Relaxed structures from a DFT study of interstitial Ni at the C core of the basal 90° Shockley partial in SiC (P63mc)

They can include metastable forms and reference structures, such as a clean host or a free molecule. Learned potentials proposed many of the starting structures, and made any amorphous part.

The defect in the dipole's cell (C448NiSi448, charge -2), relaxed in r2SCAN:
897
Lattice="19.5527 -20.1928 -1.5565 17.7566 20.1928 1.5522 0 0 12.3107" pbc="T T T"
C 17.575 -17.966 -0.021
Si 19.37 -17.344 -0.019
C 19.454 -15.449 -0.017
Si 15.94 -14.796 -0.014
Si 21.246 -14.826 -0.018
C 15.972 -12.907 -0.011
C 21.285 -12.92 -0.015
Si 14.208 -12.276 -0.009
Si 19.515 -12.289 -0.013
Si 24.857 -12.314 -0.017
C 14.209 -10.406 -0.007
C 19.524 -10.396 -0.009
C 24.869 -10.398 -0.012
Si 12.433 -9.792 -0.007
Si 17.746 -9.766 -0.007
Si 23.088 -9.757 -0.01
Si 28.436 -9.763 -0.011
C 12.42 -7.925 -0.01
C 17.726 -7.875 -0.003
C 23.08 -7.845 -0.006
C 28.445 -7.831 -0.006
Si 8.887 -7.338 -0.018
Si 14.176 -7.284 -0.002
Si 19.494 -7.241 -0.004
Si 24.862 -7.199 -0.005
Si 30.238 -7.207 -0.014
C 8.89 -5.493 -0.036
C 14.142 -5.413 0.003
C 19.444 -5.352 0
C 24.834 -5.286 0
C 30.263 -5.289 -0.02
Si 10.645 -4.87 -0.003
Si 5.414 -4.804 -0.021
Si 15.88 -4.748 0.003
Si 21.206 -4.707 -0.003
Si 32.084 -4.691 -0.012
Si 26.622 -4.619 0.034
C 10.664 -3.042 0.006
C 5.478 -2.934 -0.028
C 15.789 -2.859 0.01
C 21.095 -2.812 -0.005
C 32.162 -2.785 -0.02
Si 13.996 -2.254 0.012
Si 3.776 -2.237 -0.015
Si 19.273 -2.198 0.003
Si 24.646 -2.116 0.016
Si 30.376 -2.109 -0.03
C 13.796 -0.366 0.025
C 19.068 -0.313 0.006
C 35.998 -0.305 -0.015
Si 17.249 0.308 0.023
C 26.567 -2.685 0.094
Ni 8.043 -0.367 0.084
Si 11.974 0.222 0.057
Si 27.171 0.537 0.373
C 6.488 -0.459 1.442
Si 25.082 0.535 1.407
C 20.227 -17.979 1.522
C 22.119 -15.465 1.521
C 16.806 -15.433 1.523
Si 23.924 -14.853 1.519
Si 18.586 -14.809 1.521
C 13.328 -12.885 1.53
C 18.625 -12.913 1.525
C 23.955 -12.937 1.522
Si 16.859 -12.282 1.527
Si 22.182 -12.296 1.524
C 11.553 -10.414 1.533
C 16.864 -10.4 1.53
C 22.194 -10.394 1.528
C 27.543 -10.408 1.527
Si 9.776 -9.804 1.532
Si 15.087 -9.777 1.533
Si 20.412 -9.763 1.53
Si 25.764 -9.756 1.528
C 9.77 -7.945 1.524
C 15.069 -7.897 1.535
C 20.396 -7.863 1.534
C 25.766 -7.831 1.532
Si 11.536 -7.327 1.533
Si 16.827 -7.257 1.536
Si 22.171 -7.226 1.533
Si 27.552 -7.189 1.537
C 11.521 -5.478 1.536
C 6.27 -5.444 1.519
C 16.78 -5.373 1.541
C 22.124 -5.331 1.536
C 27.56 -5.268 1.549
Si 8.046 -4.831 1.497
Si 13.246 -4.787 1.539
Si 18.531 -4.726 1.539
Si 23.896 -4.676 1.537
Si 29.387 -4.657 1.533
C 8.111 -2.985 1.451
C 2.889 -2.865 1.532
C 13.185 -2.901 1.549
C 18.422 -2.834 1.542
C 23.781 -2.782 1.54
C 29.455 -2.76 1.533
Si 6.402 -2.285 1.488
Si 11.402 -2.317 1.544
Si 21.944 -2.175 1.539
Si 33.117 -2.175 1.523
C 1.325 -0.316 1.54
C 21.7 -0.293 1.536
C 33.354 -0.282 1.496
Si 3.139 0.296 1.543
Si 19.899 0.327 1.548
Si 35.157 0.335 1.516
Si 29.925 0.393 1.523
C 8.963 2.118 1.503
C 3.346 2.194 1.534
C 19.73 2.22 1.549
Si 10.746 2.749 1.544
Si 5.183 2.792 1.529
Si 21.471 2.865 1.545
Si 31.858 2.893 1.541
C 5.247 4.701 1.533
C 10.691 4.661 1.544
C 16.069 4.709 1.55
C 21.4 4.749 1.55
C 31.921 4.778 1.542
Si 7.061 5.294 1.521
Si 12.468 5.309 1.548
Si 17.838 5.353 1.549
Si 28.427 5.458 1.55
C 7.08 7.227 1.534
C 12.447 7.226 1.547
C 17.801 7.25 1.548
C 28.428 7.32 1.546
Si 10.656 7.848 1.544
Si 16.015 7.867 1.548
Si 21.345 7.889 1.549
C 10.661 9.771 1.546
C 16.01 9.763 1.547
C 21.333 9.765 1.547
C 26.647 9.774 1.546
Si 14.233 10.401 1.547
Si 19.562 10.398 1.546
Si 24.872 10.389 1.546
C 14.255 12.308 1.548
C 19.575 12.286 1.544
C 24.871 12.252 1.541
Si 16.045 12.929 1.547
Si 21.353 12.904 1.542
C 16.097 14.823 1.546
C 21.389 14.78 1.54
Si 17.896 15.451 1.545
C 18.001 17.346 1.546
Si 16.255 17.993 1.545
Si 16.613 -2.217 1.552
Si 27.663 -2.094 1.609
C 11.185 -0.434 1.556
C 16.397 -0.333 1.566
Si 9.367 0.206 1.599
Si 14.557 0.274 1.593
C 14.38 2.173 1.563
C 30.082 2.286 1.558
C 24.913 2.386 1.555
Si 16.148 2.815 1.555
Si 26.663 2.991 1.604
C 26.667 4.845 1.576
Si 23.149 5.405 1.555
C 23.122 7.282 1.552
Si 26.653 7.917 1.553
C 28.156 -0.241 1.739
C 8.896 -5.483 3.048
Si 8.91 -2.339 3.019
Si 24.687 -2.12 3.048
C 30.817 -0.25 3.013
C 24.416 -0.238 3.004
Si 5.879 0.232 3.03
Si 32.561 0.359 3.048
C 6.086 2.145 3.049
Si 7.948 2.718 3.025
C 17.57 -17.964 3.058
Si 19.366 -17.341 3.057
C 19.451 -15.447 3.06
Si 15.95 -14.783 3.063
Si 21.243 -14.824 3.058
C 15.979 -12.899 3.067
C 21.283 -12.919 3.062
Si 14.211 -12.278 3.07
Si 19.513 -12.288 3.064
Si 24.857 -12.311 3.06
C 14.211 -10.408 3.072
C 19.523 -10.396 3.069
C 24.869 -10.396 3.066
Si 12.435 -9.796 3.071
Si 17.744 -9.767 3.07
Si 23.088 -9.756 3.067
Si 28.436 -9.761 3.068
C 12.424 -7.932 3.07
C 17.725 -7.876 3.074
C 23.08 -7.844 3.071
C 28.445 -7.83 3.077
Si 8.891 -7.331 3.06
Si 14.176 -7.283 3.073
Si 19.492 -7.242 3.074
Si 24.862 -7.2 3.071
Si 30.238 -7.207 3.078
C 14.14 -5.41 3.077
C 19.441 -5.353 3.077
C 24.836 -5.289 3.073
C 30.264 -5.29 3.085
Si 10.648 -4.85 3.071
Si 5.433 -4.786 3.061
Si 15.877 -4.746 3.08
Si 21.203 -4.708 3.075
Si 32.09 -4.698 3.073
Si 26.625 -4.622 3.078
C 10.649 -3.002 3.09
C 5.525 -2.91 3.059
C 15.779 -2.856 3.089
C 21.087 -2.816 3.076
C 32.181 -2.803 3.075
C 26.575 -2.689 3.081
Si 3.815 -2.229 3.063
Si 13.979 -2.249 3.1
Si 19.268 -2.2 3.081
Si 30.414 -2.113 3.069
C 8.905 -0.569 3.051
C 4.007 -0.338 3.073
C 19.053 -0.316 3.079
C 35.99 -0.302 3.067
Si 0.497 0.32 3.08
Si 17.247 0.307 3.093
Si 22.559 0.36 3.054
C 11.65 2.104 3.114
C 17.073 2.202 3.09
C 22.358 2.246 3.086
C 32.708 2.254 3.073
C 27.527 2.376 3.15
Si 2.49 2.827 3.078
Si 13.441 2.762 3.105
Si 18.825 2.841 3.085
Si 24.073 2.93 3.105
Si 34.484 2.87 3.07
Si 29.277 2.998 3.093
C 7.957 4.651 3.052
C 13.376 4.673 3.091
C 18.744 4.729 3.086
C 24.033 4.8 3.105
C 29.301 4.849 3.084
Si 9.761 5.275 3.08
Si 15.154 5.327 3.09
Si 20.502 5.374 3.087
Si 25.785 5.446 3.111
Si 31.071 5.435 3.081
C 9.762 7.21 3.084
C 15.124 7.235 3.087
C 20.466 7.262 3.087
C 25.773 7.31 3.096
Si 7.981 7.859 3.076
Si 13.335 7.857 3.088
Si 18.686 7.879 3.086
Si 23.997 7.907 3.09
Si 29.312 7.919 3.086
C 13.335 9.767 3.087
C 18.676 9.766 3.085
C 23.988 9.77 3.085
Si 11.556 10.417 3.085
Si 16.903 10.399 3.085
Si 22.218 10.398 3.084
C 11.572 12.343 3.087
C 16.923 12.298 3.085
C 22.225 12.276 3.081
Si 13.37 12.95 3.085
Si 18.706 12.922 3.083
Si 24.002 12.886 3.078
C 18.757 14.81 3.083
C 13.413 14.85 3.084
Si 20.549 15.436 3.081
Si 15.225 15.466 3.084
C 15.326 17.364 3.083
Si 18.914 17.981 3.086
C 13.696 -0.373 3.152
Si 11.754 0.183 3.214
Si 27.876 0.564 3.444
Si 8.414 0.21 4.502
Si 29.968 0.539 4.471
C 20.226 -17.977 4.592
Si 22.039 -17.361 4.591
C 22.117 -15.461 4.594
C 16.803 -15.435 4.601
Si 18.584 -14.809 4.6
Si 23.921 -14.85 4.591
C 13.325 -12.892 4.609
C 18.624 -12.912 4.603
C 23.954 -12.934 4.597
Si 16.859 -12.282 4.606
Si 22.18 -12.295 4.6
C 11.554 -10.415 4.611
C 16.863 -10.399 4.61
C 22.193 -10.392 4.605
C 27.542 -10.405 4.604
Si 9.777 -9.807 4.608
Si 15.087 -9.775 4.611
Si 20.412 -9.761 4.607
Si 25.764 -9.753 4.605
C 9.772 -7.949 4.599
C 15.068 -7.894 4.614
C 20.398 -7.86 4.611
C 25.764 -7.828 4.611
Si 11.536 -7.329 4.607
Si 16.827 -7.256 4.614
Si 22.173 -7.223 4.611
Si 27.548 -7.179 4.616
C 6.27 -5.454 4.598
C 11.524 -5.478 4.61
C 16.779 -5.373 4.618
C 22.131 -5.325 4.613
C 27.537 -5.244 4.628
Si 8.042 -4.856 4.587
Si 13.256 -4.8 4.622
Si 18.53 -4.727 4.617
Si 23.908 -4.669 4.61
Si 29.341 -4.606 4.61
C 8.093 -3.011 4.567
C 2.898 -2.859 4.604
C 13.203 -2.923 4.64
C 18.42 -2.835 4.62
C 23.816 -2.766 4.602
C 29.338 -2.632 4.604
Si 6.417 -2.276 4.6
Si 16.616 -2.218 4.627
Si 21.955 -2.173 4.607
Si 33.128 -2.175 4.604
C 1.359 -0.315 4.617
C 16.413 -0.333 4.633
C 21.701 -0.293 4.584
C 33.354 -0.283 4.602
Si 3.196 0.295 4.623
Si 14.59 0.278 4.648
Si 19.897 0.327 4.606
Si 35.154 0.336 4.608
Si 25.122 0.386 4.603
C 8.799 2.103 4.577
C 3.369 2.192 4.616
C 14.401 2.176 4.636
C 19.725 2.22 4.622
C 24.96 2.284 4.636
C 30.14 2.389 4.62
Si 10.677 2.676 4.631
Si 5.213 2.774 4.609
Si 16.16 2.819 4.629
Si 21.464 2.865 4.622
Si 31.891 2.936 4.614
C 10.659 4.622 4.627
C 5.257 4.691 4.612
C 16.075 4.712 4.627
C 21.397 4.751 4.625
C 31.941 4.807 4.617
Si 7.065 5.298 4.601
Si 12.453 5.29 4.627
Si 17.841 5.355 4.625
Si 23.143 5.418 4.631
Si 28.427 5.447 4.633
C 7.081 7.23 4.613
C 12.44 7.216 4.625
C 17.803 7.251 4.625
C 23.118 7.291 4.629
C 28.428 7.313 4.627
Si 10.655 7.853 4.622
Si 16.016 7.868 4.624
Si 21.343 7.894 4.625
Si 26.654 7.916 4.631
C 10.661 9.774 4.623
C 16.011 9.765 4.624
C 21.332 9.769 4.623
C 26.647 9.773 4.624
Si 14.233 10.404 4.624
Si 19.564 10.401 4.623
Si 24.873 10.391 4.622
C 14.255 12.312 4.624
C 19.579 12.291 4.622
C 24.874 12.257 4.617
Si 16.045 12.931 4.623
Si 21.359 12.911 4.62
C 16.098 14.825 4.622
C 21.403 14.79 4.618
Si 17.898 15.453 4.622
C 18.001 17.349 4.623
Si 16.254 17.994 4.623
Si 11.427 -2.38 4.662
Si 27.383 -2.065 4.675
C 6.602 -0.382 4.667
Si 26.67 2.973 4.678
C 26.665 4.832 4.652
C 26.896 -0.234 4.801
C 11.044 -0.555 4.916
C 9.52 -0.548 5.719
C 17.572 -17.965 6.13
Si 19.365 -17.341 6.13
C 19.452 -15.447 6.136
Si 15.94 -14.796 6.141
Si 21.243 -14.822 6.134
C 15.973 -12.907 6.144
C 21.284 -12.918 6.139
Si 14.209 -12.277 6.146
Si 19.514 -12.288 6.142
Si 24.853 -12.306 6.136
C 14.21 -10.407 6.148
C 19.523 -10.395 6.146
C 24.867 -10.393 6.143
Si 17.745 -9.766 6.148
Si 23.086 -9.754 6.145
Si 28.436 -9.761 6.145
C 23.079 -7.843 6.149
C 28.445 -7.83 6.15
Si 8.89 -7.349 6.137
Si 30.238 -7.207 6.141
C 8.899 -5.508 6.124
C 30.262 -5.289 6.135
Si 5.423 -4.801 6.132
Si 32.083 -4.691 6.142
C 5.501 -2.921 6.125
C 21.095 -2.812 6.149
C 32.161 -2.785 6.134
Si 8.988 -2.379 6.058
Si 3.801 -2.235 6.149
Si 30.375 -2.109 6.125
C 24.238 -0.262 6.107
C 36.005 -0.304 6.136
C 30.637 -0.217 6.077
Si 0.499 0.321 6.144
Si 22.494 0.35 6.134
Si 32.491 0.37 6.118
Si 7.956 2.736 6.127
Si 34.478 2.867 6.149
C 7.956 4.662 6.147
Si 12.434 -9.794 6.151
C 12.421 -7.927 6.152
C 17.726 -7.875 6.151
Si 14.176 -7.284 6.155
Si 19.493 -7.241 6.151
Si 24.861 -7.198 6.15
C 14.142 -5.411 6.163
C 19.444 -5.352 6.154
C 24.833 -5.286 6.156
Si 10.654 -4.892 6.161
Si 15.881 -4.749 6.161
Si 21.207 -4.707 6.151
Si 26.622 -4.619 6.189
C 10.671 -3.069 6.187
C 15.79 -2.86 6.17
C 26.567 -2.685 6.249
Si 14.001 -2.255 6.18
Si 19.274 -2.198 6.156
Si 24.646 -2.116 6.171
C 13.808 -0.368 6.206
C 4.03 -0.34 6.195
C 19.069 -0.313 6.157
Si 5.901 0.245 6.233
Si 17.252 0.309 6.17
C 11.7 2.118 6.169
C 6.092 2.15 6.176
C 17.076 2.203 6.17
C 22.349 2.245 6.156
C 32.695 2.255 6.15
C 27.515 2.353 6.229
Si 13.469 2.787 6.168
Si 18.828 2.84 6.165
Si 24.067 2.934 6.158
Si 29.269 2.946 6.176
C 13.388 4.688 6.166
C 18.746 4.729 6.165
C 24.031 4.802 6.163
C 29.294 4.818 6.17
Si 9.761 5.284 6.159
Si 15.162 5.336 6.164
Si 20.503 5.374 6.165
Si 25.784 5.443 6.184
Si 31.065 5.424 6.159
C 9.761 7.216 6.161
C 15.128 7.24 6.164
C 20.467 7.263 6.164
C 25.772 7.308 6.172
Si 7.979 7.865 6.154
Si 13.337 7.858 6.161
Si 18.687 7.88 6.163
Si 23.997 7.906 6.167
Si 29.313 7.92 6.164
C 13.338 9.766 6.162
C 18.677 9.767 6.162
C 23.988 9.77 6.162
Si 11.559 10.414 6.163
Si 16.903 10.4 6.162
Si 22.217 10.397 6.161
C 11.577 12.333 6.165
C 16.924 12.299 6.162
C 22.224 12.274 6.158
Si 13.373 12.947 6.165
Si 18.708 12.923 6.16
Si 24.001 12.879 6.155
C 13.419 14.847 6.166
C 18.76 14.811 6.159
Si 20.552 15.44 6.156
Si 15.228 15.465 6.162
C 15.332 17.363 6.162
Si 18.922 17.983 6.16
Si 12.005 0.215 6.274
Si 27.171 0.537 6.528
Si 9.446 0.214 7.426
Si 8.043 -4.858 7.646
C 8.092 -3.014 7.595
C 33.35 -0.282 7.647
Si 25.081 0.535 7.563
C 8.984 2.121 7.605
C 20.216 -17.977 7.669
Si 22.027 -17.356 7.668
C 22.113 -15.458 7.673
C 16.806 -15.434 7.678
Si 18.586 -14.809 7.676
Si 23.917 -14.844 7.669
C 13.329 -12.886 7.685
C 18.625 -12.913 7.68
C 23.953 -12.931 7.675
Si 16.859 -12.283 7.682
Si 22.18 -12.294 7.679
C 11.553 -10.416 7.69
C 16.864 -10.4 7.686
C 22.193 -10.392 7.683
C 27.542 -10.406 7.683
Si 9.777 -9.808 7.688
Si 15.088 -9.778 7.688
Si 20.411 -9.762 7.686
Si 25.763 -9.754 7.683
C 9.772 -7.951 7.68
C 15.071 -7.899 7.691
C 20.396 -7.862 7.689
C 25.765 -7.831 7.688
Si 11.536 -7.327 7.696
Si 16.829 -7.258 7.692
Si 22.171 -7.226 7.689
Si 27.552 -7.189 7.693
C 6.265 -5.454 7.674
C 11.52 -5.474 7.707
C 16.784 -5.375 7.697
C 22.125 -5.331 7.691
C 27.56 -5.268 7.705
Si 13.248 -4.789 7.702
Si 18.534 -4.727 7.694
Si 23.896 -4.676 7.693
Si 29.387 -4.657 7.689
C 2.883 -2.87 7.679
C 13.187 -2.901 7.719
C 18.429 -2.835 7.697
C 23.782 -2.782 7.695
C 29.455 -2.76 7.688
Si 6.383 -2.36 7.674
Si 11.407 -2.317 7.722
Si 16.625 -2.218 7.707
Si 21.945 -2.175 7.693
Si 33.116 -2.175 7.676
C 1.326 -0.316 7.686
C 16.422 -0.332 7.72
C 21.701 -0.293 7.69
Si 3.138 0.303 7.691
Si 14.604 0.284 7.747
Si 19.9 0.328 7.701
Si 35.151 0.336 7.663
Si 29.925 0.393 7.678
C 3.343 2.199 7.689
C 14.397 2.18 7.718
C 19.73 2.22 7.703
C 30.082 2.286 7.713
C 24.912 2.386 7.71
Si 5.179 2.798 7.685
Si 10.766 2.763 7.694
Si 16.161 2.821 7.71
Si 21.471 2.865 7.7
Si 31.858 2.893 7.696
C 5.245 4.706 7.687
C 10.696 4.671 7.7
C 16.075 4.714 7.705
C 21.4 4.749 7.705
C 26.667 4.845 7.732
C 31.921 4.777 7.697
Si 7.053 5.319 7.674
Si 12.475 5.317 7.704
Si 17.842 5.356 7.703
Si 23.149 5.405 7.71
Si 28.428 5.457 7.705
C 7.076 7.242 7.689
C 12.449 7.231 7.702
C 17.803 7.252 7.702
C 23.122 7.282 7.706
C 28.428 7.319 7.702
Si 10.658 7.854 7.7
Si 16.017 7.87 7.703
Si 21.346 7.89 7.703
Si 26.653 7.916 7.708
C 10.661 9.775 7.702
C 16.011 9.765 7.701
C 21.333 9.766 7.7
C 26.647 9.773 7.702
Si 14.233 10.402 7.702
Si 19.563 10.399 7.7
Si 24.872 10.388 7.7
C 14.255 12.309 7.703
C 19.578 12.288 7.699
C 24.871 12.251 7.695
Si 16.045 12.93 7.701
Si 21.356 12.906 7.697
C 16.098 14.823 7.7
C 21.397 14.784 7.694
Si 17.898 15.452 7.697
C 18.003 17.347 7.696
Si 16.257 17.994 7.697
Si 27.663 -2.094 7.764
C 6.701 -0.51 7.84
C 11.198 -0.422 7.817
Si 26.663 2.991 7.76
C 28.155 -0.241 7.894
C 8.176 -0.492 8.539
Si 7.945 2.744 9.139
C 17.569 -17.966 9.213
Si 19.364 -17.343 9.212
C 19.451 -15.448 9.216
Si 15.951 -14.784 9.219
Si 21.242 -14.823 9.214
C 15.979 -12.9 9.222
C 21.283 -12.918 9.218
Si 14.211 -12.278 9.226
Si 19.514 -12.289 9.22
Si 24.857 -12.314 9.216
C 14.211 -10.408 9.227
C 19.523 -10.396 9.224
C 24.87 -10.398 9.222
Si 12.435 -9.796 9.228
Si 17.745 -9.768 9.226
Si 23.088 -9.757 9.223
Si 28.436 -9.762 9.225
C 12.425 -7.932 9.229
C 17.726 -7.877 9.23
C 23.08 -7.845 9.227
C 28.445 -7.83 9.233
Si 8.888 -7.34 9.214
Si 14.179 -7.286 9.229
Si 19.493 -7.242 9.229
Si 24.862 -7.2 9.227
Si 30.238 -7.207 9.233
C 8.885 -5.493 9.198
C 14.146 -5.414 9.232
C 19.443 -5.354 9.233
C 24.836 -5.289 9.228
C 30.264 -5.29 9.24
Si 5.412 -4.817 9.219
Si 10.619 -4.828 9.225
Si 15.883 -4.749 9.236
Si 21.205 -4.709 9.231
Si 32.09 -4.698 9.228
Si 26.625 -4.622 9.234
C 10.585 -2.952 9.237
C 5.482 -2.944 9.212
C 15.793 -2.858 9.243
C 21.09 -2.817 9.232
C 32.182 -2.804 9.23
C 26.575 -2.689 9.236
Si 8.824 -2.282 9.176
Si 3.779 -2.248 9.218
Si 19.273 -2.2 9.237
Si 24.687 -2.12 9.203
Si 30.414 -2.113 9.224
C 3.944 -0.347 9.232
C 19.061 -0.316 9.235
C 30.817 -0.251 9.168
C 35.974 -0.303 9.211
C 24.415 -0.238 9.16
Si 0.471 0.322 9.217
Si 22.558 0.36 9.209
Si 32.561 0.359 9.202
C 6.062 2.14 9.207
C 17.079 2.205 9.247
C 22.358 2.246 9.242
C 32.708 2.253 9.228
Si 18.829 2.843 9.241
Si 34.484 2.869 9.224
Si 29.277 2.998 9.248
C 7.951 4.662 9.191
C 13.386 4.687 9.245
C 18.746 4.731 9.242
C 29.301 4.848 9.239
Si 9.761 5.282 9.232
Si 15.162 5.336 9.245
Si 20.504 5.375 9.242
Si 31.072 5.435 9.237
C 9.76 7.214 9.238
C 15.128 7.241 9.242
C 20.467 7.263 9.241
Si 7.979 7.862 9.233
Si 13.337 7.86 9.243
Si 18.687 7.879 9.241
Si 23.997 7.906 9.245
Si 29.313 7.917 9.242
C 13.336 9.768 9.242
C 18.676 9.765 9.239
C 23.987 9.768 9.239
Si 11.556 10.418 9.242
Si 16.903 10.399 9.24
Si 22.216 10.394 9.239
C 11.571 12.343 9.243
C 16.922 12.297 9.239
C 22.222 12.271 9.236
Si 13.37 12.95 9.24
Si 18.705 12.92 9.238
Si 23.999 12.876 9.233
C 18.755 14.807 9.236
C 13.413 14.85 9.239
Si 20.545 15.431 9.233
Si 15.224 15.466 9.238
C 15.324 17.364 9.234
Si 18.91 17.98 9.234
Si 14.001 -2.251 9.257
C 13.767 -0.365 9.299
Si 5.749 0.237 9.253
Si 17.261 0.31 9.251
C 11.687 2.125 9.258
C 27.527 2.375 9.305
Si 13.464 2.785 9.258
Si 24.072 2.93 9.26
C 24.033 4.8 9.26
Si 25.785 5.445 9.266
C 25.773 7.309 9.251
Si 11.911 0.215 9.36
Si 27.876 0.563 9.6
Si 8.357 0.248 10.267
Si 29.969 0.539 10.627
C 20.223 -17.98 10.75
Si 22.035 -17.363 10.749
Si 23.921 -14.85 10.749
Si 8.012 -4.877 10.728
C 8.019 -3.052 10.681
C 21.701 -0.293 10.741
C 8.805 2.103 10.658
C 22.117 -15.462 10.751
C 16.804 -15.436 10.757
Si 18.585 -14.811 10.757
C 13.325 -12.892 10.764
C 18.625 -12.914 10.759
C 23.954 -12.936 10.753
Si 16.86 -12.282 10.762
Si 22.181 -12.296 10.757
C 11.553 -10.415 10.766
C 16.864 -10.4 10.765
C 22.194 -10.394 10.761
C 27.542 -10.41 10.76
Si 9.776 -9.805 10.764
Si 15.088 -9.776 10.766
Si 20.413 -9.762 10.763
Si 25.764 -9.756 10.761
C 9.77 -7.945 10.756
C 15.07 -7.896 10.769
C 20.398 -7.861 10.767
C 25.764 -7.83 10.766
Si 11.532 -7.318 10.759
Si 16.828 -7.257 10.769
Si 22.174 -7.224 10.767
Si 27.548 -7.18 10.772
C 6.249 -5.479 10.754
C 11.516 -5.46 10.756
C 16.782 -5.374 10.774
C 22.132 -5.326 10.769
C 27.537 -5.244 10.783
Si 13.257 -4.801 10.772
Si 18.533 -4.727 10.773
Si 23.908 -4.669 10.766
Si 29.342 -4.606 10.765
C 2.875 -2.871 10.756
C 13.21 -2.933 10.779
C 18.426 -2.836 10.776
C 23.816 -2.767 10.758
C 29.338 -2.632 10.76
Si 11.438 -2.365 10.79
Si 6.359 -2.319 10.756
Si 16.624 -2.218 10.783
Si 21.956 -2.173 10.764
Si 33.127 -2.176 10.76
Si 27.383 -2.065 10.831
C 6.545 -0.418 10.793
C 1.298 -0.316 10.753
C 16.431 -0.332 10.79
C 33.353 -0.284 10.757
Si 3.096 0.304 10.756
Si 14.62 0.285 10.81
Si 19.899 0.327 10.765
Si 35.152 0.335 10.763
Si 25.121 0.386 10.759
C 3.34 2.197 10.758
C 14.408 2.182 10.793
C 19.725 2.22 10.78
C 24.96 2.284 10.792
C 30.141 2.389 10.776
Si 10.689 2.68 10.765
Si 5.183 2.796 10.756
Si 16.165 2.823 10.787
Si 21.465 2.865 10.778
Si 31.892 2.935 10.77
Si 26.67 2.972 10.833
C 10.659 4.623 10.774
C 5.247 4.701 10.759
C 16.078 4.715 10.783
C 21.397 4.751 10.781
C 26.664 4.832 10.808
C 31.941 4.806 10.773
Si 7.064 5.287 10.757
Si 12.454 5.294 10.781
Si 17.844 5.356 10.781
Si 23.143 5.417 10.787
Si 28.427 5.446 10.789
C 7.081 7.222 10.769
C 12.439 7.217 10.78
C 17.804 7.252 10.78
C 23.118 7.29 10.784
C 28.428 7.312 10.783
Si 10.654 7.851 10.778
Si 16.018 7.87 10.781
Si 21.343 7.892 10.781
Si 26.654 7.915 10.787
C 10.661 9.773 10.779
C 16.011 9.765 10.779
C 21.331 9.766 10.778
C 26.647 9.771 10.78
Si 14.233 10.403 10.78
Si 19.561 10.398 10.779
Si 24.872 10.386 10.777
C 14.254 12.311 10.779
C 19.573 12.285 10.777
C 24.871 12.25 10.772
Si 16.044 12.93 10.778
Si 21.351 12.9 10.775
C 16.095 14.823 10.777
C 21.387 14.776 10.772
Si 17.894 15.45 10.774
C 17.994 17.346 10.771
Si 16.247 17.993 10.773
C 11.116 -0.531 10.914
C 26.896 -0.234 10.957
C 9.591 -0.763 11.092
Si 8.973 -2.356 12.119
C 30.639 -0.218 12.233
C 3.894 -0.34 12.281
C 24.238 -0.262 12.263
Si 0.488 0.319 12.306
Si 5.697 0.257 12.312
Si 22.494 0.35 12.29
Si 32.494 0.37 12.276
C 11.683 2.125 12.314
C 6.041 2.15 12.296
C 17.074 2.203 12.329
C 22.349 2.245 12.313
C 32.696 2.255 12.307
Si 7.939 2.66 12.273
Si 13.458 2.786 12.321
Si 18.827 2.84 12.322
Si 24.067 2.934 12.314
Si 29.269 2.946 12.331
Si 34.481 2.866 12.307
C 7.954 4.62 12.295
C 13.385 4.687 12.32
C 18.745 4.729 12.321
C 24.03 4.802 12.318
C 29.295 4.817 12.325
Si 9.756 5.267 12.312
Si 15.16 5.334 12.319
Si 20.503 5.373 12.321
Si 25.784 5.443 12.34
Si 31.065 5.424 12.315
C 9.759 7.206 12.315
C 15.127 7.239 12.318
C 20.467 7.262 12.321
C 25.772 7.308 12.328
Si 7.98 7.858 12.31
Si 13.336 7.857 12.318
Si 18.686 7.878 12.32
Si 23.997 7.905 12.323
Si 29.312 7.919 12.319
C 13.337 9.765 12.318
C 18.676 9.764 12.318
C 23.987 9.769 12.318
Si 11.558 10.412 12.319
Si 16.902 10.399 12.319
Si 22.214 10.391 12.317
C 11.577 12.332 12.321
C 16.921 12.297 12.318
C 22.216 12.264 12.314
Si 13.373 12.947 12.321
Si 18.704 12.919 12.316
Si 23.992 12.864 12.312
C 13.419 14.847 12.321
C 18.752 14.807 12.314
Si 20.541 15.43 12.312
Si 15.228 15.465 12.318
C 15.331 17.363 12.317
Si 18.902 17.979 12.311
C 27.516 2.353 12.384
